Relaxed structures from a DFT study of interstitial H in BeO (P63mc)

They can include metastable forms and reference structures, such as a clean host or a free molecule. Learned potentials proposed many of the starting structures, and made any amorphous part.

A periodic cell (Be112HO112, charge -1), relaxed in DD-r2SCAN (33.8% exact exchange):
225
Lattice="-1.3347 -11.5586 4.3327 -9.3427 -6.9352 -4.3327 9.3427 2.3117 -8.6653" pbc="T T T"
O 0.001 -7.706 -11.357
O 1.334 -5.396 -11.357
O 2.668 -3.087 -11.36
O -1.33 -5.399 -11.332
Be 0.003 -6.167 -10.821
Be 1.338 -3.856 -10.825
O -1.332 -13.094 -9.189
O -0.006 -10.788 -9.197
O -1.331 -8.478 -9.186
O 1.337 -8.479 -9.194
O -2.669 -6.167 -9.183
O 0.004 -6.168 -9.186
O 2.672 -6.166 -9.194
O 1.338 -3.857 -9.189
O 4.001 -3.848 -9.197
O 5.334 -1.547 -9.189
Be -0.003 -12.329 -8.667
Be -1.336 -10.019 -8.664
Be 1.331 -10.02 -8.668
Be -2.667 -7.707 -8.661
Be 0.008 -7.709 -8.657
Be -4.006 -5.395 -8.661
Be -1.332 -5.396 -8.66
Be 1.342 -5.4 -8.657
Be 4.004 -5.39 -8.668
Be 0.002 -3.086 -8.665
Be 2.67 -3.081 -8.664
Be 5.336 -3.08 -8.667
Be -1.32 -14.634 -8.65
Be 2.685 -7.715 -8.638
Be 6.674 -0.788 -8.649
Be 8.006 1.541 -8.637
O 3.899 -10.078 -7.123
O 5.338 -7.585 -7.124
O -1.322 -14.635 -7.004
O -2.671 -12.33 -7.026
O -0.004 -12.33 -7.027
O 2.651 -12.348 -7.032
O -4.005 -10.019 -7.027
O -1.342 -10.018 -7.027
O 1.309 -10.022 -7.032
O -5.332 -7.707 -7.026
O -2.668 -7.706 -7.025
O 0.001 -7.707 -7.024
O 2.675 -7.71 -7.02
O -4.005 -5.395 -7.025
O -1.334 -5.395 -7.024
O 1.336 -5.396 -7.025
O 3.995 -5.37 -7.032
O 6.68 -5.37 -7.032
O 0.002 -3.088 -7.034
O 2.667 -3.076 -7.028
O 5.336 -3.079 -7.026
O 8.01 -3.079 -7.026
O 4.005 -0.769 -7.025
O 6.674 -0.786 -7.003
Be -2.664 -15.41 -6.492
Be -4.005 -13.1 -6.493
Be -1.333 -13.099 -6.494
Be 1.332 -13.106 -6.5
Be -5.339 -10.791 -6.501
Be -2.671 -10.79 -6.5
Be -0.006 -10.787 -6.5
Be 2.644 -10.802 -6.518
Be 4.181 -8.58 -6.45
Be -4.001 -8.476 -6.498
Be -1.33 -8.476 -6.499
Be 1.361 -8.475 -6.5
Be -5.343 -6.163 -6.498
Be -2.669 -6.163 -6.497
Be 0.005 -6.167 -6.496
Be 2.681 -6.189 -6.5
Be 5.338 -6.137 -6.519
Be -1.336 -3.852 -6.495
Be 1.337 -3.858 -6.5
Be 4 -3.848 -6.499
Be 6.676 -3.848 -6.499
Be 2.67 -1.538 -6.5
Be 5.338 -1.543 -6.493
Be 8.011 -1.544 -6.491
Be 6.673 0.763 -6.491
H 5.338 -9.247 -5.981
O -5.342 -15.412 -4.854
O -2.668 -15.413 -4.854
O -6.676 -13.099 -4.858
O -4.005 -13.098 -4.859
O -1.334 -13.099 -4.858
O 1.332 -13.1 -4.861
O -5.339 -10.788 -4.865
O -2.67 -10.788 -4.865
O -0.003 -10.787 -4.862
O 2.667 -10.788 -4.863
O -6.672 -8.478 -4.863
O -4.004 -8.475 -4.864
O -1.338 -8.476 -4.863
O 1.323 -8.475 -4.855
O -5.336 -6.163 -4.862
O -2.669 -6.161 -4.862
O -0.002 -6.163 -4.859
O 2.664 -6.159 -4.856
O 5.338 -6.165 -4.863
O 1.339 -3.856 -4.864
O 4.005 -3.852 -4.86
O 6.671 -3.851 -4.86
O -1.334 -3.85 -4.862
O 2.676 -1.543 -4.864
O 5.338 -1.542 -4.855
O 5.338 -10.837 -4.776
O 3.961 -8.453 -4.776
O 6.715 -8.453 -4.776
Be -6.679 -14.645 -4.332
Be -4.005 -14.643 -4.331
Be -5.341 -12.329 -4.333
Be -2.669 -12.329 -4.333
Be 0.002 -12.326 -4.334
Be 2.673 -12.326 -4.335
Be -6.676 -10.017 -4.334
Be -4.005 -10.016 -4.336
Be -1.334 -10.016 -4.334
Be 1.337 -10.015 -4.334
Be 4.005 -10.017 -4.305
Be -8.012 -7.705 -4.334
Be -5.341 -7.703 -4.335
Be -2.669 -7.702 -4.335
Be -0.003 -7.706 -4.332
Be 2.653 -7.698 -4.316
Be 5.338 -7.71 -4.305
Be -6.674 -5.397 -4.334
Be -4.003 -5.387 -4.33
Be -1.335 -5.387 -4.329
Be 1.336 -5.394 -4.333
Be 4.003 -5.4 -4.336
Be 6.672 -5.399 -4.336
Be 0.003 -3.083 -4.336
Be 2.671 -3.084 -4.333
Be 5.338 -3.084 -4.331
Be 1.337 -0.773 -4.335
Be 4.004 -0.772 -4.328
O -8.01 -16.956 -2.693
O -6.677 -14.647 -2.701
O -4.005 -14.644 -2.699
O -8.015 -12.328 -2.702
O -5.343 -12.331 -2.705
O -2.667 -12.33 -2.705
O 0.004 -12.325 -2.702
O -6.676 -10.017 -2.702
O -4.005 -10.014 -2.707
O -1.334 -10.015 -2.702
O 1.332 -10.017 -2.692
O 3.998 -10.022 -2.667
O -5.343 -7.702 -2.704
O -2.667 -7.701 -2.704
O -0.006 -7.705 -2.693
O 2.654 -7.7 -2.671
O 5.338 -7.702 -2.668
O -4.004 -5.392 -2.696
O -1.335 -5.391 -2.695
O 1.335 -5.397 -2.693
O 4.003 -5.396 -2.693
O -2.67 -3.074 -2.688
O 0.017 -3.1 -2.7
O 2.674 -3.086 -2.696
O 1.36 -0.777 -2.7
Be -8.015 -15.416 -2.167
Be -5.339 -15.41 -2.162
Be -9.347 -13.105 -2.167
Be -6.683 -13.105 -2.179
Be -4.005 -13.102 -2.171
Be -1.327 -13.104 -2.179
Be -8.007 -10.788 -2.163
Be -5.341 -10.787 -2.172
Be -2.669 -10.787 -2.172
Be -0.004 -10.786 -2.163
Be 2.665 -10.789 -2.157
Be -6.673 -8.478 -2.164
Be -4.005 -8.466 -2.18
Be -1.339 -8.477 -2.163
Be 1.327 -8.476 -2.159
Be 3.997 -8.475 -2.16
Be -5.337 -6.16 -2.168
Be -2.669 -6.157 -2.168
Be -0.005 -6.162 -2.166
Be 2.665 -6.165 -2.161
Be 1.336 -3.859 -2.167
Be -3.99 -3.831 -2.169
Be -1.349 -3.83 -2.169
Be 0.023 -1.555 -2.186
Be 2.675 -1.541 -2.167
O -6.698 -13.113 -0.563
O -4.005 -13.101 -0.554
O -1.312 -13.113 -0.563
O -5.34 -10.788 -0.554
O -2.669 -10.787 -0.554
O -4.005 -8.449 -0.564
O -9.335 -17.725 -0.523
O -8.013 -15.416 -0.531
O -5.34 -15.409 -0.529
O -0.004 -10.791 -0.529
O 2.665 -10.79 -0.521
O -1.34 -8.477 -0.529
O 1.328 -8.48 -0.524
O -2.669 -6.159 -0.532
O -0.001 -6.168 -0.529
O -1.33 -3.86 -0.524
O 1.335 -3.854 -0.53
O 0.001 -1.542 -0.53
Be -6.679 -14.643 -0.003
Be -4.005 -14.623 0.027
Be -5.361 -12.342 -0.034
Be -2.649 -12.341 -0.034
Be -4.005 -9.993 -0.034
Be -1.352 -10.026 0.028
Be 1.325 -10.021 0.008
Be -2.671 -7.7 -0.003
Be -0.008 -7.711 0.005
Be -1.333 -5.393 -0.001
Be 1.33 -5.393 -0.001
Be -0.004 -3.08 -0.001
O -2.565 -12.39 1.542
O -1.342 -10.022 1.644
O -0.003 -7.707 1.638
Be -4.005 -12.895 2.215
Be -2.848 -10.891 2.215
Be -0.027 -10.788 2.165
Be -1.348 -8.5 2.164

A periodic cell (Be112HO112, charge +1), relaxed in r2SCAN:
225
Lattice="-1.3454 -11.6516 4.3706 -9.4179 -6.9909 -4.3706 9.4179 2.3303 -8.7412" pbc="T T T"
O 2.688 -3.106 -11.459
O -0.001 -7.779 -11.43
O -1.355 -5.431 -11.429
O 1.354 -5.431 -11.429
Be -0.001 -6.215 -10.895
Be 1.347 -3.872 -10.907
O -1.346 -13.212 -9.276
O -0.003 -10.877 -9.274
O -1.347 -8.548 -9.266
O 1.347 -8.547 -9.266
O -2.694 -6.216 -9.267
O -0.001 -6.215 -9.264
O 2.693 -6.215 -9.267
O 1.343 -3.88 -9.263
O 4.037 -3.881 -9.277
O 5.388 -1.55 -9.278
Be -1.346 -14.757 -8.734
Be -0.002 -12.429 -8.739
Be -1.347 -10.102 -8.735
Be 1.339 -10.101 -8.736
Be -2.689 -7.77 -8.734
Be -0.001 -7.773 -8.732
Be 2.689 -7.768 -8.734
Be -1.348 -5.44 -8.736
Be 1.347 -5.439 -8.736
Be 4.036 -5.432 -8.738
Be 2.695 -3.105 -8.743
Be 5.382 -3.106 -8.742
Be 6.727 -0.777 -8.736
O -1.346 -14.76 -7.085
O -2.691 -12.43 -7.088
O -0.002 -12.43 -7.088
O 2.691 -12.429 -7.091
O -4.038 -10.099 -7.09
O -1.347 -10.101 -7.086
O 1.345 -10.101 -7.088
O 4.04 -10.1 -7.093
O -5.387 -7.77 -7.092
O -2.694 -7.77 -7.087
O 0 -7.77 -7.086
O 2.693 -7.771 -7.087
O 5.385 -7.77 -7.092
O -4.041 -5.439 -7.089
O -1.348 -5.441 -7.091
O 1.346 -5.441 -7.091
O 4.038 -5.439 -7.089
O 6.728 -5.439 -7.091
O -0.001 -3.1 -7.069
O 2.696 -3.109 -7.094
O 5.384 -3.107 -7.091
O 8.071 -3.107 -7.09
O 4.041 -0.775 -7.096
O 6.73 -0.775 -7.088
Be -4.037 -13.202 -6.555
Be -1.346 -13.203 -6.554
Be 1.344 -13.203 -6.555
Be -5.38 -10.876 -6.558
Be -2.692 -10.876 -6.555
Be -0.001 -10.876 -6.554
Be 2.689 -10.876 -6.557
Be -4.036 -8.547 -6.556
Be -1.347 -8.547 -6.554
Be 1.345 -8.547 -6.554
Be 4.036 -8.545 -6.555
Be -5.383 -6.214 -6.556
Be -2.695 -6.219 -6.556
Be -0.001 -6.219 -6.556
Be 2.694 -6.218 -6.556
Be 5.383 -6.213 -6.555
Be -1.36 -3.894 -6.573
Be 1.359 -3.894 -6.573
Be 4.043 -3.887 -6.558
Be 6.727 -3.886 -6.554
Be 2.707 -1.559 -6.575
Be 5.385 -1.555 -6.557
Be -2.693 -15.524 -6.536
Be 8.065 -1.562 -6.536
Be 6.717 0.773 -6.537
O -5.383 -15.535 -4.906
O -2.69 -15.531 -4.892
O -6.729 -13.202 -4.908
O -4.037 -13.202 -4.902
O -1.346 -13.204 -4.897
O 1.346 -13.203 -4.902
O -5.39 -10.87 -4.908
O -2.694 -10.876 -4.902
O 0 -10.877 -4.901
O 2.694 -10.874 -4.908
O 5.392 -10.87 -4.907
O 6.727 -8.556 -4.905
O -6.739 -8.539 -4.907
O -4.041 -8.545 -4.907
O -1.347 -8.545 -4.905
O 1.346 -8.545 -4.905
O 4.039 -8.547 -4.905
O -5.386 -6.215 -4.905
O -2.696 -6.219 -4.905
O -0.001 -6.216 -4.905
O 2.695 -6.22 -4.905
O 5.384 -6.217 -4.905
O -1.361 -3.901 -4.923
O 1.359 -3.901 -4.923
O 4.04 -3.886 -4.906
O 6.728 -3.887 -4.904
O 2.712 -1.556 -4.925
O 5.387 -1.555 -4.906
Be -5.382 -17.087 -4.368
Be -6.726 -14.755 -4.372
Be -4.042 -14.757 -4.372
Be -1.346 -14.755 -4.365
Be -5.386 -12.425 -4.375
Be -2.693 -12.427 -4.374
Be 0.001 -12.427 -4.373
Be 2.695 -12.426 -4.375
Be -6.729 -10.097 -4.365
Be -4.041 -10.097 -4.375
Be -1.347 -10.096 -4.377
Be 1.347 -10.097 -4.375
Be 4.028 -10.096 -4.37
Be -5.375 -7.766 -4.37
Be -2.693 -7.772 -4.372
Be 0 -7.772 -4.372
Be 2.692 -7.771 -4.371
Be 5.376 -7.761 -4.368
Be -1.355 -5.459 -4.373
Be 1.354 -5.459 -4.373
Be -4.04 -5.44 -4.371
Be 4.039 -5.44 -4.37
Be 6.728 -5.439 -4.369
Be -0.001 -3.228 -4.441
Be 2.704 -3.115 -4.378
Be 5.386 -3.11 -4.37
Be 4.058 -0.774 -4.373
Be 6.659 -10.059 -4.3
Be -8.006 -7.728 -4.3
Be -0.001 -1.553 -3.08
O -0.001 -3.114 -2.775
O 1.351 -0.773 -2.775
O -8.078 -17.091 -2.722
O -6.73 -14.759 -2.721
O -4.043 -14.76 -2.724
O -8.074 -12.428 -2.72
O -5.387 -12.426 -2.725
O -2.687 -12.431 -2.703
O -0.005 -12.431 -2.703
O -6.732 -10.096 -2.717
O -4.041 -10.096 -2.725
O -1.346 -10.093 -2.726
O 1.348 -10.096 -2.725
O 4.037 -10.098 -2.72
O -5.384 -7.767 -2.721
O -2.692 -7.766 -2.721
O 0 -7.765 -2.721
O 2.692 -7.766 -2.721
O 5.383 -7.766 -2.718
O -4.037 -5.436 -2.721
O -1.346 -5.433 -2.722
O 1.345 -5.433 -2.722
O 4.036 -5.436 -2.72
O -2.687 -3.105 -2.726
O 2.686 -3.104 -2.727
Be -8.075 -15.533 -2.185
Be -5.39 -15.538 -2.188
Be -9.42 -13.206 -2.183
Be -6.732 -13.207 -2.187
Be -4.054 -13.21 -2.205
Be -1.346 -13.204 -2.211
Be -8.066 -10.882 -2.166
Be -5.385 -10.873 -2.188
Be -2.695 -10.857 -2.206
Be 0.002 -10.857 -2.206
Be 2.692 -10.873 -2.189
Be -6.718 -8.547 -2.167
Be -4.037 -8.54 -2.188
Be -1.346 -8.537 -2.19
Be 1.347 -8.54 -2.189
Be 4.035 -8.543 -2.185
Be -5.382 -6.213 -2.185
Be -2.694 -6.214 -2.186
Be 0 -6.214 -2.186
Be 2.692 -6.214 -2.187
Be -4.04 -3.886 -2.187
Be -1.353 -3.884 -2.19
Be 1.352 -3.884 -2.19
Be 2.694 -1.559 -2.19
H -0.001 -1.552 -1.297
O -4.059 -13.208 -0.554
O -2.7 -10.854 -0.554
O 0.007 -10.854 -0.555
O -9.42 -17.877 -0.535
O -8.076 -15.537 -0.535
O -5.387 -15.537 -0.536
O -6.735 -13.206 -0.536
O -5.384 -10.874 -0.535
O 2.691 -10.874 -0.536
O -4.039 -8.538 -0.536
O -1.346 -8.54 -0.537
O 1.347 -8.538 -0.537
O -2.691 -6.211 -0.536
O -0.001 -6.212 -0.535
O -1.336 -3.878 -0.536
O 1.335 -3.877 -0.536
O -1.346 -13.204 -0.43
O -0.001 -1.553 -0.341
Be -2.797 -12.367 -0.07
Be 0.104 -12.367 -0.071
Be -8.069 -17.082 0.002
Be -6.733 -14.76 0
Be -4.051 -14.766 -0.008
Be -5.406 -12.426 -0.002
Be -4.05 -10.079 -0.002
Be -1.346 -10.082 -0.008
Be 1.358 -10.079 -0.003
Be -2.692 -7.763 0
Be 0 -7.764 0
Be -1.349 -5.445 0.001
Be 1.347 -5.445 0
Be -0.001 -3.185 0.07
O -2.698 -12.425 1.596
O -1.346 -10.103 1.645
O -0.002 -7.768 1.65
Be -4.041 -13.211 2.181
Be -2.688 -10.868 2.181
Be -0.005 -10.868 2.181
Be -1.346 -8.541 2.186

A periodic cell (Be112HO112, charge -1), relaxed in r2SCAN:
225
Lattice="-1.3454 -11.6516 4.3706 -9.4179 -6.9909 -4.3706 9.4179 2.3303 -8.7412" pbc="T T T"
O 0.001 -7.768 -11.456
O 1.345 -5.44 -11.457
O 2.689 -3.112 -11.46
O -1.34 -5.442 -11.431
Be 0.003 -6.217 -10.916
Be 1.349 -3.887 -10.919
O -1.343 -13.199 -9.27
O -0.007 -10.875 -9.277
O -1.342 -8.546 -9.267
O 1.348 -8.547 -9.275
O -2.691 -6.217 -9.264
O 0.004 -6.217 -9.266
O 2.694 -6.216 -9.275
O 1.349 -3.888 -9.27
O 4.033 -3.879 -9.278
O 5.377 -1.559 -9.27
Be -1.331 -14.752 -8.725
Be -0.004 -12.428 -8.743
Be -1.347 -10.1 -8.739
Be 1.341 -10.101 -8.744
Be -2.689 -7.769 -8.737
Be 0.008 -7.771 -8.732
Be 2.706 -7.777 -8.713
Be -4.038 -5.438 -8.736
Be -1.343 -5.439 -8.735
Be 1.352 -5.443 -8.733
Be 4.036 -5.433 -8.744
Be 0.002 -3.11 -8.74
Be 2.691 -3.105 -8.74
Be 5.379 -3.105 -8.743
Be 6.727 -0.794 -8.725
Be 8.07 1.554 -8.712
O 3.929 -10.16 -7.187
O 5.381 -7.645 -7.187
O -1.333 -14.753 -7.066
O -2.693 -12.43 -7.088
O -0.004 -12.429 -7.089
O 2.673 -12.447 -7.094
O -4.037 -10.099 -7.089
O -1.353 -10.099 -7.089
O 1.319 -10.103 -7.094
O -5.375 -7.769 -7.088
O -2.689 -7.768 -7.087
O 0.001 -7.768 -7.086
O 2.697 -7.772 -7.082
O -4.037 -5.438 -7.086
O -1.345 -5.438 -7.086
O 1.347 -5.44 -7.087
O 4.027 -5.413 -7.094
O 6.734 -5.413 -7.094
O 0.002 -3.112 -7.096
O 2.688 -3.101 -7.09
O 5.379 -3.104 -7.088
O 8.075 -3.104 -7.088
O 4.037 -0.775 -7.087
O 6.728 -0.792 -7.065
Be -1.344 -13.205 -6.551
Be 1.342 -13.211 -6.557
Be -5.382 -10.878 -6.557
Be -2.693 -10.877 -6.557
Be -0.006 -10.874 -6.557
Be 2.666 -10.889 -6.576
Be -4.034 -8.545 -6.555
Be -1.341 -8.544 -6.555
Be 1.372 -8.543 -6.556
Be -5.386 -6.213 -6.554
Be -2.69 -6.213 -6.553
Be 0.005 -6.217 -6.553
Be 2.702 -6.239 -6.557
Be 5.381 -6.187 -6.576
Be -1.346 -3.883 -6.551
Be 1.348 -3.889 -6.556
Be 4.032 -3.879 -6.556
Be 6.73 -3.879 -6.556
Be 2.692 -1.551 -6.556
Be -2.685 -15.534 -6.549
Be -4.037 -13.205 -6.549
Be 4.216 -8.649 -6.506
Be 5.381 -1.556 -6.549
Be 8.076 -1.556 -6.548
Be 6.727 0.77 -6.547
H 5.381 -9.322 -6.036
O -5.385 -15.536 -4.897
O -2.69 -15.537 -4.897
O -6.73 -13.205 -4.901
O -4.037 -13.204 -4.901
O -1.345 -13.204 -4.901
O 1.343 -13.205 -4.904
O -5.382 -10.875 -4.908
O -2.692 -10.874 -4.907
O -0.003 -10.874 -4.905
O 2.688 -10.875 -4.906
O -6.726 -8.546 -4.906
O -4.036 -8.543 -4.907
O -1.348 -8.544 -4.906
O 1.334 -8.544 -4.898
O -5.379 -6.213 -4.905
O -2.691 -6.211 -4.905
O -0.002 -6.213 -4.902
O 2.686 -6.209 -4.898
O 5.381 -6.214 -4.906
O -1.345 -3.881 -4.904
O 1.35 -3.887 -4.907
O 4.037 -3.883 -4.903
O 6.725 -3.882 -4.903
O 2.697 -1.555 -4.907
O 5.381 -1.555 -4.897
O 5.381 -10.924 -4.817
O 3.993 -8.521 -4.817
O 6.768 -8.521 -4.817
Be -6.732 -14.762 -4.369
Be -4.037 -14.76 -4.369
Be -5.384 -12.428 -4.37
Be -2.691 -12.428 -4.37
Be 0.002 -12.425 -4.372
Be 2.694 -12.425 -4.373
Be -6.729 -10.098 -4.372
Be -4.037 -10.097 -4.374
Be -1.345 -10.097 -4.372
Be 1.348 -10.096 -4.372
Be -8.077 -7.767 -4.372
Be -5.384 -7.765 -4.373
Be -2.69 -7.764 -4.372
Be -0.003 -7.768 -4.369
Be 2.674 -7.76 -4.354
Be -6.728 -5.44 -4.371
Be -4.035 -5.43 -4.367
Be -1.346 -5.43 -4.366
Be 1.347 -5.437 -4.371
Be 4.036 -5.444 -4.373
Be 6.725 -5.443 -4.374
Be 0.004 -3.108 -4.373
Be 2.692 -3.109 -4.371
Be 5.381 -3.109 -4.369
Be 1.348 -0.779 -4.373
Be 4.036 -0.778 -4.366
Be 4.037 -10.098 -4.342
Be 5.381 -7.772 -4.342
O -8.075 -17.092 -2.717
O -6.731 -14.765 -2.725
O -4.037 -14.762 -2.723
O -8.079 -12.427 -2.726
O -5.386 -12.43 -2.729
O -2.689 -12.429 -2.729
O 0.004 -12.424 -2.726
O -6.73 -10.097 -2.726
O -4.037 -10.095 -2.731
O -1.345 -10.096 -2.726
O 1.343 -10.098 -2.716
O 4.03 -10.102 -2.69
O -5.386 -7.764 -2.728
O -2.689 -7.763 -2.728
O -0.006 -7.767 -2.717
O 2.675 -7.762 -2.695
O 5.381 -7.764 -2.691
O -4.036 -5.436 -2.72
O -1.346 -5.435 -2.719
O 1.346 -5.441 -2.717
O 4.035 -5.439 -2.717
O -2.691 -3.099 -2.712
O 0.017 -3.126 -2.724
O 2.696 -3.111 -2.72
O 1.371 -0.783 -2.724
Be -8.08 -15.54 -2.186
Be -5.382 -15.534 -2.181
Be -9.422 -13.21 -2.186
Be -6.737 -13.211 -2.198
Be -4.037 -13.207 -2.19
Be -1.338 -13.209 -2.198
Be -8.071 -10.875 -2.182
Be -5.384 -10.874 -2.191
Be -2.69 -10.873 -2.191
Be -0.003 -10.873 -2.182
Be 2.687 -10.875 -2.176
Be -6.727 -8.547 -2.182
Be -4.037 -8.534 -2.199
Be -1.35 -8.545 -2.182
Be 1.338 -8.544 -2.177
Be 4.029 -8.543 -2.178
Be -5.38 -6.209 -2.187
Be -2.691 -6.206 -2.187
Be -0.005 -6.212 -2.185
Be 2.687 -6.215 -2.179
Be -4.022 -3.861 -2.188
Be -1.36 -3.861 -2.187
Be 1.346 -3.89 -2.186
Be 0.023 -1.568 -2.205
Be 2.697 -1.554 -2.186
O -6.752 -13.219 -0.568
O -4.037 -13.206 -0.559
O -1.322 -13.218 -0.569
O -5.383 -10.874 -0.559
O -2.691 -10.874 -0.559
O -4.037 -8.517 -0.569
O -9.41 -17.868 -0.528
O -8.078 -15.54 -0.536
O -5.383 -15.533 -0.534
O -0.004 -10.878 -0.534
O 2.687 -10.877 -0.526
O -1.351 -8.545 -0.534
O 1.339 -8.549 -0.529
O -2.69 -6.208 -0.537
O -0.001 -6.218 -0.534
O -1.341 -3.891 -0.529
O 1.346 -3.885 -0.535
O 0.001 -1.555 -0.535
Be -6.733 -14.761 -0.003
Be -4.037 -14.741 0.028
Be -5.404 -12.441 -0.034
Be -2.67 -12.44 -0.034
Be -4.037 -10.073 -0.034
Be -1.363 -10.107 0.028
Be 1.336 -10.102 0.008
Be -2.693 -7.762 -0.003
Be -0.008 -7.773 0.005
Be -1.344 -5.436 -0.001
Be 1.341 -5.437 0
Be -0.004 -3.105 -0.001
O -2.585 -12.49 1.554
O -1.353 -10.103 1.658
O -0.003 -7.769 1.652
Be -4.037 -12.997 2.235
Be -2.872 -10.979 2.235
Be -0.028 -10.874 2.184
Be -1.359 -8.569 2.183
